Relaxed point defects in Be3B2O3N2 (R3m)

Each is one defect in a periodic cell, named by the atoms that it adds and removes. Nearby atoms may have rearranged, and its site needn't be the most stable one. Unless it was free, the lattice is the bulk crystal's, which may come from another functional.

Li in place of one Be atom (B26Be38LiN26O39, charge -1), loosely relaxed in r2SCAN:
130
Lattice="-6.5308 -6.787 0 2.6123 -9.0493 0 -1.3062 0.7541 10.8609" pbc="T T T"
Be -2.611 -13.585 0.011
Be -3.92 -11.317 0.01
Be -1.306 -11.313 0.009
Be -5.224 -9.059 0.011
Be -2.62 -9.045 0.013
Be -0.002 -9.047 0.01
Be 2.605 -9.046 0.012
Be -3.91 -6.784 0.012
Be -1.307 -6.785 0.007
Be 1.305 -6.79 0.008
Be -2.607 -4.525 0.008
Be 0.004 -4.524 0.008
Be -1.297 -2.257 0.011
O -5.224 -9.174 1.542
O -6.637 -6.725 1.543
O -3.81 -6.725 1.543
O -2.605 -13.579 1.599
O -3.904 -11.336 1.6
O -1.304 -11.313 1.601
O -2.617 -9.054 1.601
O -0.025 -9.049 1.6
O -1.286 -6.788 1.598
O 1.298 -6.77 1.598
O -2.597 -4.502 1.599
O -0.01 -4.54 1.598
O -1.305 -2.257 1.599
Be -3.923 -14.348 2.2
Be -5.225 -12.064 2.21
Be -2.608 -12.08 2.213
Be -3.941 -9.803 2.201
Be -1.316 -9.8 2.214
Be 1.32 -9.785 2.201
Li -5.224 -7.542 2.236
Be -2.626 -7.527 2.199
Be 0.004 -7.54 2.21
Be -3.906 -5.299 2.201
Be -1.306 -5.282 2.209
Be -2.602 -3.009 2.214
Be 0.021 -3.011 2.2
O -3.918 -14.326 3.809
O -5.224 -12.065 3.81
O -2.609 -12.068 3.811
O -3.917 -9.809 3.81
O -1.308 -9.804 3.812
O -2.608 -7.54 3.808
O 0.002 -7.541 3.81
O -3.913 -5.279 3.81
O -1.305 -5.278 3.809
O -2.611 -3.014 3.812
O 0.001 -3.017 3.809
O -1.306 -0.751 3.81
O -5.224 -7.541 3.98
Be -2.61 -13.584 4.412
Be -3.918 -11.31 4.416
Be -1.305 -11.312 4.418
Be 0.005 -9.05 4.416
Be -5.223 -9.031 4.435
Be -2.62 -9.044 4.411
Be -6.513 -6.795 4.438
Be -3.932 -6.798 4.436
Be -1.309 -6.788 4.416
Be 1.311 -6.79 4.416
Be -2.614 -4.528 4.417
Be 0.002 -4.519 4.415
Be -1.297 -2.257 4.412
N -3.921 -11.306 6.127
N -1.305 -11.312 6.124
N -5.221 -9.055 6.147
N -2.609 -9.052 6.126
N 0.007 -9.05 6.126
N -3.91 -6.785 6.148
N -1.303 -6.791 6.126
N 1.309 -6.782 6.127
N -5.225 -4.526 6.127
N -2.611 -4.525 6.128
N -0.001 -4.523 6.125
N -1.304 -2.259 6.127
N -6.537 -6.782 6.15
B -3.916 -12.817 6.569
B -5.228 -10.554 6.581
B -2.612 -10.56 6.569
B -6.528 -8.296 6.582
B -3.915 -8.298 6.58
B -1.302 -8.301 6.57
B 1.31 -8.292 6.584
B -5.222 -6.035 6.583
B -2.61 -6.037 6.577
B 0 -6.032 6.57
B -3.919 -3.772 6.57
B -1.307 -3.769 6.573
B -2.612 -1.509 6.572
N -3.917 -12.816 8.236
N -5.221 -10.561 8.244
N -2.61 -10.557 8.24
N -6.532 -8.296 8.245
N -3.912 -8.297 8.247
N -1.306 -8.299 8.236
N 1.306 -8.292 8.245
N -5.226 -6.032 8.246
N -2.607 -6.032 8.238
N 0.002 -6.034 8.235
N -3.921 -3.771 8.235
N -1.309 -3.772 8.238
N -2.612 -1.51 8.238
B -5.224 -12.068 8.69
B -2.612 -12.066 8.689
B -3.916 -9.806 8.692
B -1.304 -9.806 8.69
B -5.223 -7.544 8.694
B -2.608 -7.542 8.691
B -0.004 -7.541 8.692
B -6.53 -5.274 8.694
B -3.914 -5.28 8.69
B -1.303 -5.282 8.688
B -2.615 -3.018 8.686
B -0.001 -3.023 8.689
B -1.308 -0.754 8.694
O -6.528 -9.82 10.247
O -0.013 -7.536 10.25
O -3.906 -5.271 10.248
O -5.222 -12.072 10.268
O -2.61 -12.068 10.269
O -3.919 -9.805 10.271
O -1.306 -9.804 10.27
O -5.223 -7.544 10.26
O -2.616 -7.542 10.268
O -6.53 -5.28 10.26
O -1.305 -5.278 10.264
O -2.608 -3.014 10.265
O -1.307 -0.755 10.259
